Relaxed surfaces of AgBO2 (Cc)

Miller indices refer to the conventional cell with roughly a = 4.3 Å, b = 12.3 Å, c = 4.4 Å, beta = 100.9°. A slab's termination, or an adsorbate's site, needn't be the most stable one. Unless it was free, the lattice is the bulk crystal's, which may come from another functional.

A (110) slab (12 Ag, 12 B and 24 O atoms), relaxed in r2SCAN with the first 18 atoms held:
48
Lattice="6.5113 0 0 -0.4796 8.8122 0 0 0 26.3439" pbc="T T F"
Ag 2.686 2.337 11.181
Ag 2.446 6.743 11.181
O 3.63 3.581 12.591
O 3.391 7.987 12.591
Ag 2.326 0.462 13.247
Ag 2.086 4.868 13.247
B 4.603 3.186 13.435
B 4.363 7.593 13.435
O 0.601 1.561 13.742
O 4.742 1.833 13.73
O 0.362 5.967 13.742
O 4.502 6.239 13.73
B 5.871 1.046 13.828
B 5.631 5.452 13.828
O 5.473 4.083 14.021
O 5.233 8.489 14.021
Ag 1.288 2.97 15.163
Ag 1.048 7.376 15.163
O 5.323 3.043 8.265
Ag 3.448 2.079 8.412
O 4.76 6.929 8.711
B 6.248 2.54 9.088
Ag 3.947 4.632 9.098
Ag 3.294 8.296 9.111
O 6.302 1.16 9.348
B 5.855 6.79 9.443
B 0.856 0.33 9.579
O 2.142 0.801 9.602
O 0.7 3.334 9.701
B 0.806 4.73 9.745
O 2.013 5.298 9.719
O 0.217 7.798 9.834
O 6.164 5.476 9.857
O 2.263 4.207 16.533
O 2.019 8.611 16.572
Ag 1.127 1.276 17.292
B 3.329 3.82 17.269
Ag 0.714 5.416 17.289
B 3.011 8.208 17.387
O 3.518 2.46 17.485
O 3.251 6.858 17.582
B 4.599 1.672 17.845
O 4.221 4.697 17.817
B 4.375 6.069 17.787
O 5.849 2.081 18.031
O 5.613 6.561 17.971
O 4.276 0.309 18.076
Ag 5.892 8.476 18.954

A (010) slab (12 Ag, 12 B and 24 O atoms), relaxed in r2SCAN:
48
Lattice="4.4126 0 0 1.4153 8.4154 0 0 0 32.624" pbc="T T F"
Ag 3.795 0.19 7.771
O 1.536 0.133 8.348
Ag 0.494 2.586 8.596
O 2.65 3.166 8.966
B 2.923 4.235 9.718
B 3.194 8.411 9.671
O 4.273 4.644 9.756
O 4.517 8.109 10.034
O 2.067 4.983 10.513
O 0.901 0.159 10.714
B 5.121 5.015 10.771
B 3.958 0.298 10.932
O 3.536 1.004 11.998
O 4.684 5.374 11.997
Ag 3.147 4.363 13.037
Ag 0.442 2.15 13.192
Ag 2.284 0.014 13.363
Ag 1.29 6.418 13.5
O 1.823 3.318 14.313
O 2.502 7.533 14.821
B 2.252 2.824 15.494
O 3.61 2.557 15.654
B 2.959 7.023 15.981
O 4.316 6.767 16.136
O 1.404 2.572 16.551
B 4.459 2.824 16.707
O 2.11 6.752 17.033
B 5.165 7.022 17.192
O 4.001 3.327 17.87
O 4.736 7.522 18.37
Ag 2.788 2.209 19.187
Ag 0.786 4.222 19.329
Ag 3.356 6.357 19.495
Ag 0.231 0.153 19.647
O 1.767 1.163 20.687
O 2.039 5.213 20.692
B 2.462 4.506 21.758
B 2.205 0.806 21.915
O 3.817 4.366 21.975
O 3.564 0.774 22.172
O 1.605 3.901 22.656
O 1.356 0.436 22.93
B 0.007 0.026 22.967
B 4.695 4.203 23.019
O 5.562 7.373 23.72
Ag 3.406 6.794 24.089
O 4.452 4.341 24.342
Ag 2.299 4.396 24.918

A (110) slab (6 Ag, 6 B and 12 O atoms), relaxed in r2SCAN with the first 8 atoms held:
24
Lattice="4.4126 0 0 0.3538 6.5016 0 0 0 24.9346" pbc="T T F"
O 1.034 3.82 11.181
Ag 4.077 2.347 11.838
B 1.481 4.769 12.025
O 2.887 0.685 12.333
O 2.84 4.835 12.321
B 3.687 5.919 12.419
O 0.633 5.687 12.612
Ag 1.517 1.447 13.753
O 2.191 4.946 7.841
Ag 0.37 3.894 8.01
O 3.846 2.058 8.531
B 2.509 6.068 8.466
B 4.334 0.816 8.703
O 1.293 0.611 8.809
O 3.86 6.225 8.832
Ag 2.272 2.837 9.726
O 0.661 2.347 15.469
Ag 3.153 1.191 15.91
B 1.103 3.334 16.255
O 2.472 3.538 16.428
B 3.345 4.515 16.867
O 0.273 4.153 16.987
O 3.067 5.786 17.205
Ag 1.009 6.496 17.34

A (110) slab (6 Ag, 6 B and 12 O atoms), relaxed in r2SCAN with the first 8 atoms held:
24
Lattice="4.4126 0 0 0.3538 6.5016 0 0 0 24.9346" pbc="T T F"
O 1.034 3.82 11.181
Ag 4.077 2.347 11.838
B 1.481 4.769 12.025
O 2.887 0.685 12.333
O 2.84 4.835 12.321
B 3.687 5.919 12.419
O 0.633 5.687 12.612
Ag 1.517 1.447 13.753
O 2.374 4.632 8.001
Ag 0.276 3.876 8.09
B 2.698 5.903 8.219
O 4.078 6.187 8.217
O 1.52 0.484 8.472
B 0.153 0.701 8.609
O 4.191 1.874 9.138
Ag 2.24 2.654 9.733
Ag 3.692 3.121 14.514
O 1.405 3.862 15.174
B 1.767 5.063 15.624
O 3.14 5.318 15.703
O 0.93 6.089 16.02
B 3.968 6.381 16.006
O 3.275 1.145 16.274
Ag 1.128 1.936 16.438

A (100) slab (20 Ag, 20 B and 40 O atoms), relaxed in r2SCAN with the first 28 atoms held:
80
Lattice="8.8253 0 0 0 12.3037 0 0 0 24.9192" pbc="T T F"
B 3.334 0.608 10.802
B 7.746 0.608 10.802
B 1.127 11.696 10.802
B 5.54 11.696 10.802
O 0.28 0.45 11.06
O 4.692 0.45 11.06
O 2.486 11.854 11.06
O 6.899 11.854 11.06
Ag 1.517 2.96 11.408
Ag 5.93 2.96 11.408
Ag 3.724 9.344 11.408
Ag 8.136 9.344 11.408
O 0.327 4.372 12.414
O 4.739 4.372 12.414
O 2.533 7.931 12.414
O 6.946 7.931 12.414
B 0.773 5.544 12.905
B 5.186 5.544 12.905
B 2.98 6.759 12.905
B 7.392 6.759 12.905
O 2.132 5.702 13.164
O 6.545 5.702 13.164
O 4.338 6.602 13.164
O 8.751 6.602 13.164
Ag 3.37 3.192 13.512
Ag 7.782 3.192 13.512
Ag 1.163 9.112 13.512
Ag 5.576 9.112 13.512
Ag 0.763 8.178 7.2
O 2.922 8.116 7.767
O 5.007 4.6 7.992
O 7.589 7.833 8.011
B 3.412 7.045 8.437
O 1.261 4.302 8.465
B 5.523 5.736 8.497
Ag 6.069 2.867 8.621
O 4.795 6.91 8.575
B 7.824 6.683 8.689
B 1.351 5.574 8.865
O 6.847 5.75 8.951
O 2.646 6.072 9.046
O 0.3 6.428 9.128
Ag 3.482 3.516 9.194
Ag 6.277 9.098 9.171
Ag 2.034 9.38 9.217
Ag 8.681 3.072 9.263
O 7.313 1.751 10.206
O 2.875 1.765 10.31
O 0.686 10.529 10.314
O 5.119 10.518 10.299
O 2.014 1.787 14.31
O 6.462 1.753 14.267
O 4.24 10.5 14.356
O 8.648 10.529 14.372
B 2.484 0.612 14.777
B 6.905 0.594 14.803
B 0.29 11.707 14.848
B 4.693 11.696 14.796
O 3.852 0.463 14.981
O 8.261 0.458 15.097
O 6.054 11.846 15.058
O 1.647 11.859 15.062
Ag 7.418 9.257 15.494
Ag 0.734 2.883 15.638
Ag 5.43 2.914 15.686
Ag 3.631 9.145 15.835
Ag 0.88 8.371 16.297
O 6.534 7.685 16.404
B 7.09 6.591 16.925
O 8.496 6.509 17.121
O 4.56 3.999 17.208
O 0.315 4.173 17.244
O 6.372 5.48 17.297
O 2.736 8.017 17.312
B 5.02 5.252 17.449
B 0.571 5.483 17.379
Ag 2.516 3.516 17.577
B 2.928 6.727 17.646
O 1.857 5.854 17.811
O 4.206 6.277 17.869

A (130) slab (8 Ag, 8 B and 16 O atoms), relaxed in r2SCAN with the first 13 atoms held:
32
Lattice="4.4126 0 0 1.0615 8.8137 0 0 0 26.0681" pbc="T T F"
B 2.189 5.828 11.319
Ag 2.225 2.084 11.36
O 3.547 5.753 11.612
B 4.395 6.676 12.189
O 1.341 6.382 12.257
O 3.948 7.846 12.685
Ag 4.077 0.739 12.994
O 1.034 2.349 13.074
B 1.481 2.815 14.256
Ag 2.579 7.885 14.297
O 2.84 2.74 14.549
B 3.687 3.663 15.126
O 0.633 3.368 15.194
O 3.372 0.228 8.366
B 3.075 8.726 8.607
O 2.809 7.426 8.679
O 1.159 0.978 8.806
Ag 5.056 6.792 8.842
B 4.213 1.082 9.043
O 3.758 1.992 9.924
Ag 4.768 3.806 10.101
O 1.781 5.297 10.164
O 3.26 4.83 15.646
Ag 4.434 6.503 15.917
O 1.188 8.209 15.921
B 0.488 0.206 16.93
O 1.836 0.412 17.127
Ag 1.655 4.603 17.159
O 4.033 0.856 17.789
B 2.691 1.267 17.759
O 2.429 2.454 18.361
Ag 4.668 2.976 18.738
